Relaxed surfaces of YRu2 (Fd-3m)

Miller indices refer to the conventional cell with roughly a = 7.5 Å. A slab's termination, or an adsorbate's site, needn't be the most stable one. Unless it was free, the lattice is the bulk crystal's, which may come from another functional.

A (111) slab with N added as an adsorbate (1 N, 16 Ru and 8 Y atoms), relaxed in RPBE with the first 15 atoms held:
25
Lattice="5.3709 0 0 0 9.3026 0 0 0 24.0706" pbc="T T F"
Ru 4.028 2.341 6.72
Y 1.343 3.903 6.922
Y 4.028 8.443 7.047
Ru 4.028 4.076 8.437
Ru 0.096 1.513 8.51
Ru 2.589 1.513 8.51
Ru 0.084 6.203 8.532
Ru 2.601 6.203 8.532
Ru 1.343 8.548 8.62
Y 4.028 8.527 10.24
Y 1.343 3.876 10.28
Ru 4.028 5.437 10.716
Ru 1.343 0.764 10.855
Y 4.028 2.326 11.291
Y 1.343 6.977 11.33
Ru 2.68 0.184 12.988
Ru 2.816 4.693 13.031
Ru 4.17 6.889 12.964
Ru 5.346 4.709 13.059
Ru 5.286 0.086 13.194
Ru 1.302 2.218 13.166
N 3.804 8.365 14.204
Y 1.762 7.203 14.57
Y 4.034 2.469 14.676
Ru 1.404 3.997 14.91

A (111) slab with N added as an adsorbate (1 N, 16 Ru and 8 Y atoms), relaxed in RPBE with the first 15 atoms held:
25
Lattice="5.3709 0 0 0 9.3026 0 0 0 24.0706" pbc="T T F"
Ru 4.028 2.341 6.72
Y 1.343 3.903 6.922
Y 4.028 8.443 7.047
Ru 4.028 4.076 8.437
Ru 0.096 1.513 8.51
Ru 2.589 1.513 8.51
Ru 0.084 6.203 8.532
Ru 2.601 6.203 8.532
Ru 1.343 8.548 8.62
Y 4.028 8.527 10.24
Y 1.343 3.876 10.28
Ru 4.028 5.437 10.716
Ru 1.343 0.764 10.855
Y 4.028 2.326 11.291
Y 1.343 6.977 11.33
Ru 2.761 4.741 13.049
Ru 5.295 4.741 13.049
Ru 4.028 6.901 13.016
Ru 2.742 0.184 13.065
Ru 5.314 0.184 13.065
Ru 1.343 2.252 13.177
N 4.028 8.391 14.204
Y 1.343 7.292 14.544
Y 4.028 2.534 14.682
Ru 1.343 4.049 14.919

A (111) slab (16 Ru and 8 Y atoms), relaxed in RPBE with the first 15 atoms held:
24
Lattice="5.3709 0 0 0 9.3026 0 0 0 24.0706" pbc="T T F"
Ru 4.028 2.341 6.72
Y 1.343 3.903 6.922
Y 4.028 8.443 7.047
Ru 4.028 4.076 8.437
Ru 0.096 1.513 8.51
Ru 2.589 1.513 8.51
Ru 0.084 6.203 8.532
Ru 2.601 6.203 8.532
Ru 1.343 8.548 8.62
Y 4.028 8.527 10.24
Y 1.343 3.876 10.28
Ru 4.028 5.437 10.716
Ru 1.343 0.764 10.855
Y 4.028 2.326 11.291
Y 1.343 6.977 11.33
Ru 2.766 -0.001 13.039
Ru 4.039 6.958 12.951
Ru 5.285 9.299 13.04
Ru 1.341 2.127 13.138
Ru 2.78 4.684 13.057
Ru 5.272 4.69 13.061
Y 1.361 7.063 14.525
Y 4.026 2.303 14.648
Ru 1.34 3.867 14.852
